Relaxed crystal structures

Ca3MnFe12Ti16O48 (Fmm2), relaxed in r2SCAN+U:
{"group": "Fmm2", "cell": {"a": 14.941, "b": 14.926, "c": 15.028}, "sites": [["Mn", "4a", 0, 0, 0.0315], ["Ca", "4a", 0, 0, 0.5032], ["Ca", "8b", 0.25, 0.25, 0.2571], ["Fe", "4a", 0, 0, 0.2527], ["Fe", "4a", 0, 0, 0.7504], ["Fe", "8d", 0.2489, 0, -0.0023], ["Fe", "8c", 0, 0.2506, 0.0216], ["Fe", "8c", 0, 0.2631, 0.2504], ["Fe", "8d", 0.2494, 0, 0.2702], ["Fe", "8b", 0.25, 0.25, 0], ["Ti", "16e", 0.1272, 0.1241, 0.1298], ["Ti", "16e", 0.1217, 0.1261, 0.8811], ["Ti", "16e", 0.1226, 0.1278, 0.3797], ["Ti", "16e", 0.1277, 0.122, 0.6293], ["O", "8c", 0, 0.0916, 0.1486], ["O", "8c", 0, 0.1006, 0.8424], ["O", "8d", 0.1438, 0, 0.0873], ["O", "8d", 0.1486, 0, 0.9007], ["O", "16e", 0.0929, 0.1498, -0.0006], ["O", "8c", 0, 0.0947, 0.6504], ["O", "8c", 0, 0.0937, 0.3524], ["O", "8d", 0.146, 0, 0.5888], ["O", "8d", 0.1512, 0, 0.4027], ["O", "16e", 0.0943, 0.15, 0.4998], ["O", "16e", 0.2495, 0.3451, 0.3998], ["O", "16e", 0.2507, 0.3447, 0.0996], ["O", "16e", 0.3962, 0.2502, 0.3408], ["O", "16e", 0.4025, 0.2499, 0.1521], ["O", "16e", 0.3436, 0.3992, 0.2492], ["O", "16e", 0.3411, 0.1011, 0.2486]]}

LiCa3Fe12Ti16O48 (Fmm2), relaxed in r2SCAN+U:
{"group": "Fmm2", "cell": {"a": 14.95, "b": 14.919, "c": 14.965}, "sites": [["Li", "4a", 0, 0, 0.0482], ["Ca", "4a", 0, 0, 0.5017], ["Ca", "8b", 0.25, 0.25, 0.2545], ["Fe", "4a", 0, 0, 0.2521], ["Fe", "4a", 0, 0, 0.7498], ["Fe", "8d", 0.2501, 0, -0.0016], ["Fe", "8c", 0, 0.2514, 0.0197], ["Fe", "8c", 0, 0.2616, 0.2502], ["Fe", "8d", 0.2488, 0, 0.2681], ["Fe", "8b", 0.25, 0.25, 0.0001], ["Ti", "16e", 0.1248, 0.1229, 0.127], ["Ti", "16e", 0.1235, 0.1251, 0.8809], ["Ti", "16e", 0.1232, 0.1275, 0.377], ["Ti", "16e", 0.1288, 0.1235, 0.6272], ["O", "8c", 0, 0.0918, 0.1485], ["O", "8c", 0, 0.0944, 0.8417], ["O", "8d", 0.1485, 0, 0.091], ["O", "8d", 0.1548, 0, 0.8992], ["O", "16e", 0.0954, 0.1528, -0.0006], ["O", "8c", 0, 0.0901, 0.6534], ["O", "8c", 0, 0.0937, 0.3519], ["O", "8d", 0.1476, 0, 0.5904], ["O", "8d", 0.1522, 0, 0.4013], ["O", "16e", 0.0936, 0.1481, 0.4998], ["O", "16e", 0.2498, 0.3438, 0.3993], ["O", "16e", 0.2503, 0.3438, 0.1012], ["O", "16e", 0.3972, 0.2491, 0.3412], ["O", "16e", 0.4032, 0.2492, 0.1519], ["O", "16e", 0.3448, 0.3985, 0.2491], ["O", "16e", 0.3443, 0.0992, 0.2488]]}

LiCa3Fe12Ti16O48 (Cm), relaxed in r2SCAN+U:
{"group": "Cm", "cell": {"a": 14.919, "b": 14.922, "c": 10.563, "beta": 134.8}, "sites": [["Li", "2a", -0.0004, 0, 0], ["Ca", "4b", 0.4468, 0.2506, 0.4049], ["Ca", "2a", 0.447, 0, 0.9026], ["Fe", "2a", 0.1938, 0, 0.8992], ["Fe", "2a", 0.2056, 0, 0.4021], ["Fe", "4b", 0.4611, 0.2488, 0.9383], ["Fe", "4b", 0.6919, 0.2344, 0.3945], ["Fe", "4b", 0.7076, 0.2503, 0.8979], ["Fe", "2a", 0.459, 0, 0.4343], ["Fe", "2a", 0.6908, 0, 0.8922], ["Fe", "2a", 0.7129, 0, 0.3985], ["Fe", "2a", 0.9765, 0, 0.4664], ["Ti", "4b", 0.4457, 0.3788, 0.1526], ["Ti", "4b", 0.1979, 0.1295, 0.6504], ["Ti", "4b", 0.1965, 0.124, 0.1517], ["Ti", "4b", 0.4481, 0.3714, 0.664], ["Ti", "4b", 0.4464, 0.128, 0.6552], ["Ti", "4b", 0.4474, 0.1222, 0.1588], ["Ti", "4b", 0.6976, 0.1232, 0.1487], ["Ti", "4b", 0.6996, 0.1239, 0.6542], ["O", "4b", 0.5295, 0.4023, 0.3945], ["O", "4b", 0.386, 0.2506, 0.5779], ["O", "4b", 0.292, 0.1552, 0.0979], ["O", "2a", 0.1792, 0, 0.6895], ["O", "2a", 0.1802, 0, 0.0784], ["O", "4b", 0.5906, 0.4078, 0.1956], ["O", "4b", 0.5344, 0.3495, 0.8975], ["O", "4b", 0.3436, 0.1493, 0.895], ["O", "4b", 0.2944, 0.0927, 0.6036], ["O", "4b", 0.3437, 0.0992, 0.3962], ["O", "4b", 0.5891, 0.3432, 0.693], ["O", "4b", 0.4971, 0.2503, 0.2014], ["O", "4b", 0.533, 0.1479, 0.8967], ["O", "2a", 0.3876, 0, 0.079], ["O", "4b", 0.5311, 0.1032, 0.396], ["O", "4b", 0.6777, 0.2504, 0.5745], ["O", "4b", 0.5912, 0.1561, 0.6967], ["O", "4b", 0.6941, 0.2491, 0.2025], ["O", "2a", 0.4967, 0, 0.701], ["O", "4b", 0.5941, 0.0951, 0.2004], ["O", "4b", 0.7929, 0.1558, 0.0982], ["O", "2a", 0.6762, 0, 0.0723], ["O", "2a", 0.6861, 0, 0.6922], ["O", "4b", 0.8411, 0.1562, 0.8943], ["O", "4b", 0.7858, 0.1, 0.5838], ["O", "4b", 0.8488, 0.0941, 0.3938], ["O", "2a", 0.8834, 0, 0.0733], ["O", "2a", 0.9976, 0, 0.689]]}

Ca3CuFe12Ti16O48 (Cm), relaxed in r2SCAN+U:
{"group": "Cm", "cell": {"a": 14.928, "b": 14.925, "c": 10.564, "beta": 134.8}, "sites": [["Cu", "2a", -0.0092, 0, -0.0245], ["Ca", "4b", 0.4467, 0.2509, 0.4041], ["Ca", "2a", 0.447, 0, 0.9024], ["Fe", "2a", 0.1944, 0, 0.898], ["Fe", "2a", 0.2074, 0, 0.4047], ["Fe", "4b", 0.4607, 0.2487, 0.9376], ["Fe", "4b", 0.6918, 0.2354, 0.3942], ["Fe", "4b", 0.7081, 0.2502, 0.8981], ["Fe", "2a", 0.4581, 0, 0.4324], ["Fe", "2a", 0.6898, 0, 0.8915], ["Fe", "2a", 0.7126, 0, 0.3978], ["Fe", "2a", 0.9763, 0, 0.4653], ["Ti", "4b", 0.4456, 0.379, 0.1516], ["Ti", "4b", 0.1975, 0.1295, 0.6498], ["Ti", "4b", 0.1968, 0.1242, 0.1518], ["Ti", "4b", 0.4477, 0.3718, 0.6632], ["Ti", "4b", 0.4468, 0.1282, 0.6553], ["Ti", "4b", 0.4475, 0.1223, 0.1585], ["Ti", "4b", 0.6977, 0.1232, 0.1486], ["Ti", "4b", 0.6994, 0.1236, 0.6535], ["O", "4b", 0.5296, 0.4019, 0.395], ["O", "4b", 0.386, 0.2507, 0.578], ["O", "4b", 0.2924, 0.1557, 0.0987], ["O", "2a", 0.1793, 0, 0.689], ["O", "2a", 0.1852, 0, 0.0808], ["O", "4b", 0.5932, 0.4065, 0.2012], ["O", "4b", 0.5336, 0.3508, 0.8976], ["O", "4b", 0.3432, 0.1496, 0.895], ["O", "4b", 0.295, 0.0929, 0.6048], ["O", "4b", 0.344, 0.0992, 0.3968], ["O", "4b", 0.5893, 0.3432, 0.6936], ["O", "4b", 0.4969, 0.2502, 0.201], ["O", "4b", 0.5332, 0.1483, 0.8969], ["O", "2a", 0.3881, 0, 0.0788], ["O", "4b", 0.5311, 0.1031, 0.396], ["O", "4b", 0.6777, 0.2503, 0.5744], ["O", "4b", 0.5914, 0.156, 0.6969], ["O", "4b", 0.6941, 0.2491, 0.2021], ["O", "2a", 0.4964, 0, 0.7014], ["O", "4b", 0.594, 0.0953, 0.2003], ["O", "4b", 0.7932, 0.1559, 0.0986], ["O", "2a", 0.6759, 0, 0.0723], ["O", "2a", 0.6861, 0, 0.6924], ["O", "4b", 0.8411, 0.1562, 0.8942], ["O", "4b", 0.7856, 0.0998, 0.5836], ["O", "4b", 0.8486, 0.0941, 0.394], ["O", "2a", 0.8819, 0, 0.0748], ["O", "2a", 0.9979, 0, 0.6886]]}

Ca3Fe12Ti16GeO48 (Cm), relaxed in r2SCAN+U:
{"group": "Cm", "cell": {"a": 14.988, "b": 14.957, "c": 10.588, "beta": 134.93}, "sites": [["Ge", "2a", 0.0549, 0, 0.0827], ["Ca", "2a", 0.5011, 0, 0.0019], ["Ca", "4b", 0.5105, 0.2512, 0.5161], ["Fe", "2a", 0.2712, 0, 0.5059], ["Fe", "2a", 0.7697, 0, 0.5049], ["Fe", "2a", 0.2492, 0, 0.9965], ["Fe", "2a", 0.7466, 0, 0.9936], ["Fe", "4b", 0.015, 0.251, 0.0354], ["Fe", "4b", 0.2521, 0.266, 0.505], ["Fe", "2a", 0.5185, 0, 0.5402], ["Fe", "2a", 0.0192, 0, 0.5371], ["Fe", "4b", 0.2649, 0.2501, -0.002], ["Ti", "4b", 0.2579, 0.1305, 0.2551], ["Ti", "4b", -0.0011, 0.1238, 0.2563], ["Ti", "4b", 0.0066, 0.1263, 0.764], ["Ti", "4b", 0.7579, 0.1238, 0.7574], ["Ti", "4b", 0.5048, 0.129, 0.7601], ["Ti", "4b", 0.255, 0.1264, 0.7526], ["Ti", "4b", 0.7547, 0.1224, 0.2543], ["Ti", "4b", 0.5064, 0.1221, 0.2617], ["O", "4b", 0.1404, 0.0875, 0.2826], ["O", "4b", 0.8421, 0.102, 0.6849], ["O", "2a", 0.2291, 0, 0.1736], ["O", "2a", 0.9386, 0, 0.1874], ["O", "2a", 0.0547, 0, 0.7974], ["O", "2a", 0.7406, 0, 0.7926], ["O", "4b", 0.0938, 0.1542, -0.0004], ["O", "4b", 0.8958, 0.1578, 0.9983], ["O", "4b", 0.6503, 0.0939, 0.3022], ["O", "4b", 0.3512, 0.0935, 0.7033], ["O", "2a", 0.7363, 0, 0.1795], ["O", "2a", 0.4434, 0, 0.1841], ["O", "2a", 0.554, 0, 0.8042], ["O", "2a", 0.2492, 0, 0.8019], ["O", "4b", 0.5904, 0.1472, 0.0003], ["O", "4b", 0.4026, 0.1494, 0.9997], ["O", "4b", 0.6487, 0.344, 0.7983], ["O", "4b", 0.1476, 0.3442, 0.7983], ["O", "4b", 0.3503, 0.3424, 0.2038], ["O", "4b", 0.8503, 0.344, 0.2014], ["O", "4b", 0.7378, 0.2501, 0.6831], ["O", "4b", 0.9455, 0.2499, 0.6822], ["O", "4b", 0.5568, 0.2503, 0.3069], ["O", "4b", 0.7507, 0.2497, 0.3082], ["O", "4b", 0.5914, 0.3967, 0.498], ["O", "4b", 0.8983, 0.4023, 0.496], ["O", "4b", 0.5885, 0.1037, 0.499], ["O", "4b", 0.9024, 0.0981, 0.4968]]}

Ca3ZnFe12Ti16O48 (Cm), relaxed in r2SCAN+U:
{"group": "Cm", "cell": {"a": 14.947, "b": 14.938, "c": 10.579, "beta": 134.79}, "sites": [["Zn", "2a", 0.0559, 0, 0.1041], ["Ca", "2a", 0.5028, 0, 0.0042], ["Ca", "4b", 0.5077, 0.25, 0.516], ["Fe", "2a", 0.2705, 0, 0.5098], ["Fe", "2a", 0.7673, 0, 0.5023], ["Fe", "2a", 0.248, 0, 0.9979], ["Fe", "2a", 0.7492, 0, 0.9945], ["Fe", "4b", 0.0168, 0.2512, 0.0379], ["Fe", "4b", 0.2513, 0.2617, 0.502], ["Fe", "2a", 0.521, 0, 0.5438], ["Fe", "2a", 0.0208, 0, 0.5441], ["Fe", "4b", 0.2659, 0.2512, -0.0003], ["Ti", "4b", 0.2576, 0.1268, 0.2566], ["Ti", "4b", 0.0037, 0.1251, 0.2603], ["Ti", "4b", 0.0058, 0.1261, 0.7663], ["Ti", "4b", 0.7585, 0.1251, 0.7582], ["Ti", "4b", 0.5049, 0.1286, 0.7628], ["Ti", "4b", 0.2538, 0.1268, 0.754], ["Ti", "4b", 0.7561, 0.1226, 0.2562], ["Ti", "4b", 0.5044, 0.1211, 0.2608], ["O", "4b", 0.1504, 0.0932, 0.3021], ["O", "4b", 0.8425, 0.1001, 0.6864], ["O", "2a", 0.2276, 0, 0.1728], ["O", "2a", 0.9461, 0, 0.1712], ["O", "2a", 0.0533, 0, 0.7981], ["O", "2a", 0.7458, 0, 0.7957], ["O", "4b", 0.0892, 0.1486, 0.0007], ["O", "4b", 0.8984, 0.1562, 0.9973], ["O", "4b", 0.649, 0.0936, 0.2997], ["O", "4b", 0.3516, 0.0938, 0.7058], ["O", "2a", 0.739, 0, 0.1797], ["O", "2a", 0.4422, 0, 0.1778], ["O", "2a", 0.5533, 0, 0.8082], ["O", "2a", 0.2457, 0, 0.8002], ["O", "4b", 0.5915, 0.1481, 0.0015], ["O", "4b", 0.4009, 0.1506, 0.9981], ["O", "4b", 0.6481, 0.3428, 0.8001], ["O", "4b", 0.1481, 0.3459, 0.7985], ["O", "4b", 0.3508, 0.345, 0.2015], ["O", "4b", 0.8483, 0.3444, 0.1986], ["O", "4b", 0.7355, 0.2502, 0.6798], ["O", "4b", 0.9449, 0.2501, 0.6841], ["O", "4b", 0.5558, 0.2496, 0.3046], ["O", "4b", 0.7518, 0.2496, 0.3065], ["O", "4b", 0.5892, 0.3975, 0.4974], ["O", "4b", 0.9022, 0.4014, 0.498], ["O", "4b", 0.5868, 0.1032, 0.497], ["O", "4b", 0.902, 0.0985, 0.4978]]}
